Relaxed surfaces of GeSc5Ta18S36 (P312)

Miller indices refer to the conventional cell with roughly a = 5.8 Å, c = 39.1 Å. A slab's termination, or an adsorbate's site, needn't be the most stable one. Unless it was free, the lattice is the bulk crystal's, which may come from another functional.

A (10-10) slab (3 Ge, 108 S, 15 Sc and 54 Ta atoms), relaxed in r2SCAN+rVV10 with the first 78 atoms held:
180
Lattice="5.7497 0 0 0 39.0789 0 0 0 29.8684" pbc="T T F"
Ta 2.875 3.363 12.441
Ta 2.875 9.834 12.441
S 0.97 11.408 12.429
S 4.779 14.73 12.43
Ta 2.875 16.304 12.441
Ta 2.875 22.774 12.441
S 0.97 24.348 12.43
S 4.78 27.671 12.429
Ta 2.875 29.245 12.441
Ta 2.875 35.715 12.441
S 4.784 1.802 12.454
S 4.781 4.941 12.46
S 0.971 8.261 12.453
S 4.779 17.879 12.453
S 0.97 21.2 12.453
S 4.779 30.818 12.453
S 0.969 34.138 12.46
S 0.966 37.277 12.454
S 1.909 1.802 14.088
Ta 0 3.363 14.101
S 1.906 4.941 14.083
S 3.837 8.261 14.084
Ta 0 9.824 14.101
S 3.817 11.408 14.097
Sc 0 13.063 14.101
S 1.932 14.73 14.096
Ta 0 16.314 14.101
S 1.912 17.879 14.085
S 3.837 21.2 14.085
Ta 0 22.765 14.101
S 3.817 24.348 14.096
Sc 0 26.016 14.101
S 1.933 27.671 14.097
Ta 0 29.255 14.101
S 1.913 30.818 14.084
S 3.844 34.138 14.083
Ta 0 35.716 14.101
S 3.841 37.277 14.088
Ge 2.875 0 15.761
S 4.807 1.802 15.761
Ta 2.875 3.369 15.761
S 4.813 4.941 15.761
Sc 2.875 6.583 15.761
S 0.942 8.261 15.766
Ta 2.875 9.842 15.761
S 0.963 11.408 15.777
S 4.788 14.73 15.777
Ta 2.875 16.295 15.761
S 4.807 17.879 15.765
Sc 2.875 19.539 15.761
S 0.942 21.2 15.765
Ta 2.875 22.784 15.761
S 0.962 24.348 15.777
S 4.787 27.671 15.777
Ta 2.875 29.237 15.761
S 4.808 30.818 15.766
Sc 2.875 32.495 15.761
S 0.937 34.138 15.761
Ta 2.875 35.709 15.761
S 0.943 37.277 15.761
S 1.909 1.802 17.434
Ta 0 3.363 17.421
S 1.906 4.941 17.439
S 3.846 8.261 17.432
Ta 0 9.834 17.421
S 3.845 11.408 17.409
S 1.905 14.73 17.409
Ta 0 16.304 17.421
S 1.905 17.879 17.432
S 3.845 21.2 17.432
Ta 0 22.774 17.421
S 3.845 24.348 17.409
S 1.905 27.671 17.409
Ta 0 29.245 17.421
S 1.904 30.818 17.432
S 3.844 34.138 17.439
Ta 0 35.715 17.421
S 3.841 37.277 17.434
S 3.847 8.168 7.347
S 3.832 11.488 7.334
S 1.91 14.664 7.332
S 3.84 24.415 7.332
S 1.917 27.591 7.334
S 1.902 30.911 7.347
S 1.881 17.985 7.36
S 3.868 21.094 7.36
Ta 5.416 9.755 7.756
Ta 0.32 16.39 7.755
Ta 5.43 22.689 7.755
Ta 0.334 29.324 7.756
S 4.852 1.716 8.972
S 4.794 5.014 8.994
Sc 2.869 13.073 8.997
Sc 2.881 26.006 8.997
S 0.955 34.065 8.994
S 0.897 37.363 8.972
S 1.022 8.24 9.113
Ta 2.909 9.823 9.077
S 0.968 11.397 9.11
S 4.769 14.749 9.11
Ta 2.831 16.328 9.075
S 4.72 17.908 9.118
S 1.03 21.171 9.118
Ta 2.919 22.75 9.075
S 0.98 24.33 9.11
S 4.782 27.682 9.11
Ta 2.84 29.255 9.077
S 4.728 30.839 9.113
Ta 3.188 3.313 9.444
Ta 2.562 35.766 9.444
Ge 0 0 10.656
Sc 5.684 6.573 10.73
Sc 0.065 32.506 10.73
S 1.904 1.768 10.792
Ta 5.727 3.365 10.751
S 1.905 4.944 10.77
S 3.796 8.262 10.793
Ta 5.74 9.84 10.778
S 3.818 11.415 10.792
S 1.926 14.73 10.789
Ta 0.003 16.301 10.776
S 1.942 17.888 10.795
Sc 0 19.539 10.779
S 3.808 21.191 10.795
Ta 5.747 22.778 10.776
S 3.823 24.349 10.789
S 1.931 27.663 10.792
Ta 0.009 29.239 10.778
S 1.954 30.817 10.793
S 3.845 34.135 10.77
Ta 0.022 35.714 10.751
S 3.845 37.311 10.792
S 4.785 4.95 19.025
S 0.949 11.461 19.028
S 4.773 14.68 19.021
S 4.676 17.921 19.013
S 1.074 21.158 19.013
S 0.977 24.399 19.021
S 4.801 27.618 19.028
S 0.965 34.129 19.025
S 4.802 1.801 19.069
Ta 2.889 3.371 19.077
S 1.031 8.184 19.07
Ta 2.841 9.845 19.099
Ta 2.872 16.293 19.12
Ta 2.878 22.786 19.12
Ta 2.909 29.234 19.099
S 4.719 30.895 19.07
Ta 2.861 35.707 19.077
S 0.947 37.278 19.069
Sc 2.863 13.072 19.215
Sc 2.887 26.007 19.215
Ta 5.601 9.826 20.417
Ta 0.119 16.313 20.417
Ta 5.63 22.765 20.417
Ta 0.149 29.253 20.417
Sc 0 19.539 20.487
S 1.909 1.796 20.743
S 1.893 4.98 20.745
Sc 5.579 6.586 20.685
Sc 0.171 32.493 20.685
S 3.856 34.099 20.745
S 3.84 37.283 20.743
Ta 5.728 3.388 20.764
S 3.827 11.427 20.826
S 1.896 14.725 20.839
S 3.854 24.354 20.839
S 1.922 27.652 20.826
Ta 0.022 35.691 20.764
Ge 0 0 20.877
S 3.823 8.289 20.905
S 1.927 30.789 20.905
S 1.812 17.912 20.966
S 3.938 21.167 20.966
Ta 3.214 3.357 22.062
Ta 2.535 35.722 22.062
S 4.835 5.058 22.534
S 0.915 34.021 22.534
S 4.856 1.743 22.554
S 0.894 37.336 22.554

A (11-22) slab (4 Ge, 144 S, 20 Sc and 72 Ta atoms), relaxed in r2SCAN+rVV10 with the first 86 atoms held:
240
Lattice="9.9587 0 0 0 39.4996 0 0 0 26.2979" pbc="T T F"
Ta 1.66 3.746 11.237
Ta 4.979 3.746 11.237
Ta 8.299 3.752 11.236
Ta 0 23.36 11.257
Ta 3.32 23.378 11.255
Ta 6.639 23.369 11.256
S 0.017 8.731 11.476
S 3.315 8.728 11.456
S 6.627 8.733 11.485
S 1.671 15.269 11.467
S 4.984 15.273 11.494
S 8.283 15.27 11.475
Ge 8.299 0.418 11.727
Sc 3.32 20.168 11.727
S 1.671 25.067 11.987
S 4.984 25.063 11.959
S 8.283 25.066 11.979
S 0.017 31.605 11.977
S 3.315 31.608 11.998
S 6.627 31.604 11.969
Ta 0 16.977 12.196
Ta 3.32 16.958 12.199
Ta 6.639 16.968 12.198
Ta 1.66 36.59 12.216
Ta 4.979 36.591 12.216
Ta 8.299 36.585 12.217
S 8.294 21.949 12.417
S 1.648 21.953 12.445
S 4.996 21.952 12.437
S 3.304 28.491 12.435
S 6.651 28.49 12.428
S 0.004 28.494 12.455
Sc 0 13.76 12.67
Sc 8.299 33.405 12.685
S 1.641 5.584 12.893
S 4.998 5.584 12.893
S 8.299 5.589 12.925
S 0.013 38.276 12.945
S 3.32 38.273 12.922
S 6.626 38.276 12.945
Ta 0 10.556 13.141
Ta 3.32 10.574 13.138
Ta 6.639 10.566 13.14
Ta 1.66 30.189 13.158
Ta 4.979 30.199 13.157
Ta 8.299 30.181 13.159
S 1.647 2.479 13.353
S 4.993 2.479 13.353
S 8.299 2.482 13.376
S 0.018 35.171 13.405
S 3.32 35.166 13.373
S 6.621 35.171 13.404
Sc 3.32 7.35 13.613
Sc 4.979 26.995 13.628
S 4.983 12.261 13.843
S 1.672 12.265 13.87
S 8.283 12.264 13.863
S 0.016 18.803 13.861
S 3.315 18.806 13.881
S 6.628 18.802 13.853
Ta 0 4.164 14.081
Ta 3.32 4.17 14.081
Ta 6.639 4.165 14.081
Ta 1.66 23.787 14.1
Ta 4.979 23.778 14.102
Ta 8.299 23.797 14.099
S 4.996 9.15 14.321
S 8.294 9.147 14.3
S 1.648 9.151 14.329
S 0.005 15.692 14.339
S 3.304 15.689 14.319
S 6.651 15.688 14.311
Ge 3.32 0.837 14.571
Sc 8.299 20.587 14.571
S 0.005 25.482 14.803
S 3.304 25.485 14.823
S 6.651 25.486 14.831
S 1.648 32.022 14.813
S 4.996 32.024 14.821
S 8.294 32.027 14.842
Ta 1.66 17.386 15.042
Ta 4.979 17.395 15.041
Ta 8.299 17.377 15.043
Ta 0 37.009 15.061
Ta 3.32 37.003 15.062
Ta 6.639 37.009 15.061
S 1.81 8.104 6.745
S 8.341 3.923 6.913
S 1.645 2.098 7.288
S 4.95 2.266 7.329
S 4.957 35.813 7.639
S 8.3 35.976 7.647
Ta 3.311 9.759 7.743
S 1.687 35.732 7.653
Ta 0.305 9.591 7.925
Ta 6.569 9.668 7.921
S 8.415 11.244 7.943
S 5.031 11.487 7.973
S 1.723 11.514 8.123
S 3.302 17.867 8.129
S 6.654 17.912 8.114
Ge 3.405 0.627 8.243
S 0.018 18.018 8.176
Ta 9.944 3.337 8.551
Ta 3.18 3.433 8.591
Ta 6.765 3.358 8.562
S 4.884 8.065 8.594
S 8.418 8.129 8.629
S 0.023 14.93 8.563
S 6.628 14.896 8.568
S 3.305 14.809 8.663
Ta 1.569 22.897 8.689
Ta 8.359 22.892 8.709
Ta 4.984 22.964 8.673
Sc 8.265 19.586 8.819
S 3.214 24.626 8.955
S 6.727 24.643 8.961
S -0.001 24.666 9.03
S 8.298 31.145 9.116
S 1.665 31.176 9.108
Sc 2.44 7.439 9.159
S 5.008 28.388 9.178
S 5 31.315 9.183
Ta 1.664 16.543 9.334
Ta 8.35 16.51 9.331
Ta 4.93 16.566 9.333
Ta 0.037 36.152 9.365
Ta 3.319 36.183 9.393
Ta 6.597 36.16 9.365
S 3.32 21.427 9.534
S 1.647 28.113 9.537
S 6.616 21.43 9.616
S 8.296 28.041 9.608
Sc 5.015 13.435 9.695
S 0.009 21.373 9.683
Sc 4.959 26.075 9.753
Sc 3.283 32.905 9.771
S 0.067 5.228 9.995
S 6.598 5.199 10.01
S 3.324 5.24 10.143
S 1.644 37.88 10.085
S 4.996 37.884 10.097
S 8.299 37.874 10.063
Ta 4.992 10.134 10.243
Ta 8.296 10.137 10.266
Ta 1.647 10.199 10.28
Ta 3.325 29.817 10.299
Ta 6.702 29.844 10.295
Ta 9.921 29.791 10.306
S -0.001 2.006 10.503
S 3.322 2.036 10.538
S 6.645 2.001 10.486
S 8.297 34.711 10.514
S 1.643 34.727 10.608
S 4.985 34.724 10.593
Sc 0.021 26.644 10.719
Sc 8.29 6.93 10.837
S 6.658 11.844 11.002
S 3.351 11.869 11.014
S 9.934 11.863 10.986
S 1.648 18.372 11.009
S 4.993 18.383 11.01
S 8.298 18.358 11.027
S 0.013 22.372 15.288
S 3.318 22.397 15.271
S 6.627 22.383 15.289
S 1.679 28.911 15.296
S 4.955 28.892 15.312
S 8.33 28.886 15.284
Sc 3.311 33.825 15.461
Sc 5 14.111 15.579
S 0.005 6.031 15.705
S 6.622 6.028 15.69
S 3.318 6.044 15.784
S 4.979 38.749 15.795
S 8.302 38.719 15.76
S 1.666 38.754 15.812
Ta 1.723 10.911 16.003
Ta 8.304 10.938 15.999
Ta 4.942 10.964 15.992
Ta 3.317 30.618 16.032
Ta 6.627 30.556 16.018
Ta 0.013 30.621 16.055
S 0.017 2.871 16.201
S 3.32 2.881 16.235
S 6.623 2.875 16.213
S 8.304 35.515 16.155
S 5.047 35.527 16.302
S 1.619 35.556 16.288
Sc 8.262 7.85 16.527
Sc 9.938 14.68 16.545
S 4.989 19.382 16.615
Sc 0.036 27.32 16.603
S 3.317 12.714 16.69
S 1.637 19.325 16.682
S 6.627 12.642 16.761
S 8.299 19.328 16.764
Ta 1.617 4.595 16.933
Ta 5.017 4.603 16.933
Ta 8.299 4.572 16.905
Ta 3.371 24.245 16.967
Ta 6.644 24.212 16.964
Ta 9.909 24.189 16.965
S 0.02 9.44 17.115
S 0.029 12.367 17.12
Sc 7.419 33.316 17.139
S 3.319 9.61 17.182
S 6.644 9.579 17.19
S 1.747 16.112 17.337
S 4.978 16.089 17.268
S 8.194 16.129 17.343
Sc 3.286 21.169 17.479
Ta 0.005 17.791 17.624
Ta 3.38 17.863 17.589
Ta 6.548 17.858 17.609
S 8.284 25.946 17.635
S 5.002 25.825 17.735
S 1.649 25.859 17.73
S 3.438 32.626 17.669
S 9.863 32.69 17.704
Ta 8.16 37.322 17.707
Ta 1.785 37.397 17.736
Ta 4.965 37.418 17.747
Ge 8.384 0.628 18.055
S 4.998 22.737 18.122
S 1.674 22.843 18.184
S 8.281 22.888 18.169
S 6.702 29.241 18.175
S 0.051 29.268 18.325
S 3.435 29.511 18.355
Ta 1.589 31.087 18.377
Ta 5.284 31.164 18.373
S 6.666 5.024 18.645
Ta 8.29 30.996 18.555
S 3.321 4.779 18.651
S 9.936 4.942 18.659
S 9.93 38.489 18.969
S 6.625 38.657 19.01
S 3.361 36.832 19.385
S 6.79 32.651 19.553

A (10-10) slab (3 Ge, 108 S, 15 Sc and 54 Ta atoms), relaxed in r2SCAN+rVV10 with the first 60 atoms held:
180
Lattice="5.7497 0 0 0 39.0789 0 0 0 28.2149" pbc="T T F"
S 1.909 1.802 12.434
Ta 0 3.363 12.448
S 1.906 4.941 12.429
S 3.837 8.261 12.431
Ta 0 9.824 12.448
S 3.817 11.408 12.444
Sc 0 13.063 12.448
S 1.932 14.73 12.443
Ta 0 16.314 12.448
S 1.912 17.879 12.431
S 3.837 21.2 12.431
Ta 0 22.765 12.448
S 3.817 24.348 12.443
Sc 0 26.016 12.448
S 1.933 27.671 12.444
Ta 0 29.255 12.448
S 1.913 30.818 12.431
S 3.844 34.138 12.429
Ta 0 35.716 12.448
S 3.841 37.277 12.434
Ge 2.875 0 14.107
S 4.807 1.802 14.107
Ta 2.875 3.369 14.107
S 4.813 4.941 14.107
Sc 2.875 6.583 14.107
S 0.942 8.261 14.112
Ta 2.875 9.842 14.107
S 0.963 11.408 14.123
S 4.788 14.73 14.123
Ta 2.875 16.295 14.107
S 4.807 17.879 14.112
Sc 2.875 19.539 14.107
S 0.942 21.2 14.112
Ta 2.875 22.784 14.107
S 0.962 24.348 14.123
S 4.787 27.671 14.123
Ta 2.875 29.237 14.107
S 4.808 30.818 14.112
Sc 2.875 32.495 14.107
S 0.937 34.138 14.107
Ta 2.875 35.709 14.107
S 0.943 37.277 14.107
S 1.909 1.802 15.78
Ta 0 3.363 15.767
S 1.906 4.941 15.786
S 3.846 8.261 15.779
Ta 0 9.834 15.767
S 3.845 11.408 15.755
S 1.905 14.73 15.756
Ta 0 16.304 15.767
S 1.905 17.879 15.779
S 3.845 21.2 15.779
Ta 0 22.774 15.767
S 3.845 24.348 15.756
S 1.905 27.671 15.755
Ta 0 29.245 15.767
S 1.904 30.818 15.779
S 3.844 34.138 15.786
Ta 0 35.715 15.767
S 3.841 37.277 15.78
S 1.085 11.437 7.229
S 4.689 14.697 7.229
S 1.061 24.382 7.229
S 4.665 27.642 7.229
S 4.898 1.706 7.306
S 4.82 5.012 7.323
S 0.93 34.067 7.323
S 0.852 37.373 7.306
S 1.001 8.254 7.36
S 4.773 17.885 7.357
S 0.977 21.194 7.357
S 4.749 30.825 7.36
Sc 2.884 13.07 7.725
Sc 2.866 26.008 7.725
Ta 3.238 3.294 7.799
Ta 2.777 9.837 7.787
Ta 2.998 16.296 7.785
Ta 2.752 22.783 7.785
Ta 2.972 29.242 7.787
Ta 2.511 35.785 7.799
Ge 0 0 8.998
Sc 0.051 6.6 8.994
Sc 0 19.539 8.973
Sc 5.698 32.479 8.994
S 1.934 1.766 9.149
Ta 0.004 3.366 9.105
S 1.954 4.923 9.121
Ta 0.013 9.818 9.072
Ta 0.007 16.317 9.071
Ta 5.743 22.761 9.071
Ta 5.737 29.261 9.072
S 3.795 34.156 9.121
Ta 5.746 35.713 9.105
S 3.816 37.313 9.149
S 3.87 8.197 9.179
S 3.965 11.45 9.188
S 1.805 14.688 9.191
S 1.906 17.934 9.179
S 3.844 21.145 9.179
S 3.945 24.391 9.191
S 1.785 27.629 9.188
S 1.88 30.881 9.179
S 4.823 1.793 10.807
Ta 2.926 3.364 10.801
S 4.833 4.959 10.803
S 0.97 8.269 10.789
Ta 2.9 9.831 10.778
S 0.977 11.393 10.764
S 4.785 14.743 10.762
Ta 2.864 16.307 10.781
S 4.799 17.869 10.784
S 0.951 21.21 10.784
Ta 2.886 22.772 10.781
S 0.965 24.336 10.762
S 4.772 27.686 10.764
Ta 2.849 29.248 10.778
S 4.779 30.81 10.789
S 0.917 34.12 10.803
Ta 2.824 35.715 10.801
S 0.926 37.285 10.807
S 4.817 1.796 17.406
Ta 2.918 3.366 17.415
S 4.821 4.961 17.408
S 0.951 8.261 17.42
Ta 2.874 9.831 17.434
S 0.935 11.417 17.414
Sc 2.876 13.069 17.43
S 4.818 14.722 17.415
Ta 2.879 16.309 17.432
S 4.803 17.88 17.42
S 0.946 21.199 17.42
Ta 2.871 22.77 17.432
S 0.932 24.357 17.415
Sc 2.873 26.01 17.43
S 4.815 27.662 17.414
Ta 2.875 29.248 17.434
S 4.799 30.818 17.42
S 0.928 34.117 17.408
Ta 2.832 35.713 17.415
S 0.933 37.283 17.406
S 1.923 1.768 19.064
Ta 5.743 3.371 19.109
S 1.939 4.93 19.091
S 3.861 8.277 19.101
Ta 0.049 9.858 19.135
S 3.908 11.437 19.091
S 1.847 14.703 19.091
Ta 5.708 16.282 19.134
S 1.897 17.862 19.097
S 3.853 21.217 19.097
Ta 0.042 22.797 19.134
S 3.903 24.376 19.091
S 1.841 27.641 19.091
Ta 5.701 29.221 19.135
S 1.889 30.802 19.101
S 3.811 34.149 19.091
Ta 0.007 35.708 19.109
S 3.827 37.311 19.064
Ge 0 0 19.213
Sc 0.014 6.604 19.21
Sc 0 19.539 19.215
Sc 5.735 32.474 19.21
Ta 3.221 3.299 20.413
Ta 2.528 35.78 20.413
Ta 2.559 9.92 20.454
Ta 3.196 16.221 20.453
Ta 2.554 22.858 20.453
Ta 3.19 29.159 20.454
S 4.758 14.627 20.849
S 0.991 24.452 20.849
S 4.881 1.706 20.899
S 4.809 5.007 20.889
S 0.971 8.192 20.879
S 0.998 11.515 20.85
S 4.786 17.948 20.876
S 0.963 21.131 20.876
S 4.751 27.564 20.85
S 4.778 30.886 20.879
S 0.941 34.072 20.889
S 0.868 37.373 20.899

A (10-13) slab (3 Ge, 108 S, 15 Sc and 54 Ta atoms), relaxed in r2SCAN+rVV10 with the first 93 atoms held:
180
Lattice="5.7497 0 0 2.8748 41.8367 0 0 0 30.6923" pbc="T T F"
S 4.781 1.645 11.701
Ta 5.75 34.541 11.818
Ta 5.75 6.823 11.884
Ta 2.875 20.689 11.853
S 1.933 25.848 12.044
S 4.807 11.983 12.074
S 4.784 39.968 12.101
S 6.712 22.145 12.427
S 3.818 36.005 12.377
S 3.838 8.28 12.458
Ta 2.875 13.461 12.644
Ta 5.75 27.327 12.614
Ta 2.875 41.422 12.671
S 3.845 18.613 12.849
S 6.718 32.474 12.824
S 0.971 4.749 12.881
Ge 5.75 37.688 13.021
S 1.906 1.066 13.217
S 4.787 14.928 13.188
S 7.662 28.793 13.156
Ta 2.875 6.222 13.431
Ta 5.75 20.088 13.401
Ta 2.875 33.954 13.37
S 1.913 11.383 13.644
S 4.787 25.249 13.613
S 7.682 39.371 13.664
S 6.716 35.408 13.94
S 0.97 7.697 13.982
S 3.845 21.562 13.952
Ta 5.75 12.85 14.188
Ta 2.875 26.717 14.158
Ta 5.75 40.836 14.224
S 3.844 31.894 14.34
S 3.837 4.166 14.404
S 6.712 18.031 14.374
S 4.808 28.192 14.727
S 4.813 0.467 14.785
S 1.933 14.328 14.757
Ta 2.875 19.487 14.948
Ta 5.75 33.361 14.92
Ta 5.75 5.62 14.978
S 1.905 24.666 15.138
S 4.779 10.8 15.169
S 4.784 38.774 15.227
Sc 5.75 15.881 15.346
Sc 2.875 29.761 15.321
Sc 2.875 2.001 15.371
S 3.817 7.102 15.54
S 6.692 20.967 15.509
S 3.841 34.825 15.466
Ta 2.875 12.266 15.741
Ta 5.75 26.132 15.711
Ta 2.875 40.237 15.772
S 3.817 17.431 15.943
S 6.687 31.295 15.907
S 0.942 3.566 15.975
Sc 5.75 8.646 16.134
Sc 2.875 22.523 16.108
S 4.779 13.733 16.314
S 1.904 27.597 16.284
S 4.781 41.704 16.352
Ta 2.875 5.045 16.535
Ta 5.75 18.911 16.505
Ta 2.875 32.763 16.469
S 1.932 10.205 16.726
S 4.807 24.07 16.696
S 7.659 38.191 16.752
S 6.693 34.227 17.028
S 0.963 6.502 17.109
S 3.837 20.367 17.078
Ta 5.75 11.683 17.295
Ta 2.875 25.549 17.265
Ta 5.75 39.645 17.322
S 3.846 2.971 17.532
S 6.72 16.836 17.5
S 3.844 30.696 17.475
Ge 2.875 35.91 17.672
S 1.912 13.15 17.839
S 4.787 27.015 17.807
S 7.656 41.125 17.868
Ta 5.75 32.176 18.021
Ta 5.75 4.444 18.082
Ta 2.875 18.31 18.052
S 4.788 9.605 18.295
S 1.912 23.471 18.264
S 4.807 37.593 18.315
S 3.845 5.919 18.633
S 6.72 19.784 18.603
S 3.841 33.63 18.591
Ta 2.875 11.072 18.839
Ta 5.75 24.939 18.809
Ta 2.875 39.058 18.875
S 6.719 30.116 18.991
S 7.681 41.777 7.353
S 3.853 6.495 8.082
S 6.741 20.3 8.075
Ta 2.995 1.246 8.362
S 4.795 2.858 8.501
Ge 8.407 39.849 8.452
S 1.9 26.958 8.826
S 4.775 13.112 8.853
Ta 5.422 7.835 9.038
Ta 2.531 21.692 9.014
S 4.818 41.017 8.996
S 6.682 23.444 9.216
S 3.822 9.595 9.262
Ta 5.795 0.774 9.542
S 6.633 33.622 9.557
S 3.88 19.777 9.737
S 1.017 5.921 9.754
Ta 3.157 14.405 9.799
Ta 6.032 28.258 9.763
S 4.713 16.244 9.89
S 7.619 30.071 9.854
S 1.914 2.305 10.2
Ta 5.774 21.263 10.246
Ta 2.898 7.416 10.274
S 1.809 12.52 10.543
S 4.684 26.379 10.514
Ta 2.515 35.042 10.578
S 7.621 40.536 10.603
Sc 5.653 3.804 10.662
Sc 5.876 31.54 10.746
S 6.644 36.727 10.732
Sc 2.933 17.656 10.79
S 0.974 8.881 10.89
S 3.853 22.74 10.851
Ta 5.695 14.038 11.021
Ta 2.827 27.901 10.996
Ta 2.848 0.185 11.115
S 3.836 33.054 11.238
S 3.79 5.349 11.327
S 6.688 19.193 11.291
Sc 2.926 10.407 11.425
Sc 5.805 24.274 11.393
S 1.806 15.538 11.622
S 4.695 29.41 11.575
S 1.017 2.335 19.041
S 3.901 16.222 18.988
S 4.791 12.581 19.389
S 1.937 26.42 19.356
S 4.78 40.551 19.455
Ta 5.723 17.722 19.638
Ta 2.847 31.599 19.573
Ta 2.836 3.859 19.667
S 1.824 9.009 19.902
Sc 2.785 14.168 19.936
S 4.704 22.854 19.853
S 7.738 36.889 19.944
Sc 5.595 0.245 19.988
Sc 5.794 27.991 20.031
S 6.704 33.091 20.084
Ta 6.113 38.559 20.114
S 0.969 5.414 20.185
S 3.846 19.269 20.156
Ta 2.831 24.368 20.424
Ta 5.695 10.531 20.453
S 3.866 29.556 20.636
Sc 3.013 6.854 20.724
Sc 5.89 20.709 20.702
S 3.832 1.766 20.806
S 6.719 15.609 20.765
Ta 5.586 3.396 20.884
S 1.819 12.041 20.929
Ta 2.714 17.249 20.854
S 4.685 25.889 20.904
Ta 5.8 31.072 21.112
S 7.734 39.981 21.147
S 4.744 8.349 21.64
S 1.875 22.199 21.58
Ta 3.19 10.173 21.691
Ta 6.041 24.016 21.655
S 3.877 32.524 21.703
S 3.783 4.743 21.836
S 6.659 18.591 21.81
S 6.728 28.876 22.16
Ta 2.496 30.702 22.436
S 4.771 11.538 22.605
S 1.904 25.33 22.584
S 6.668 32.027 23.351
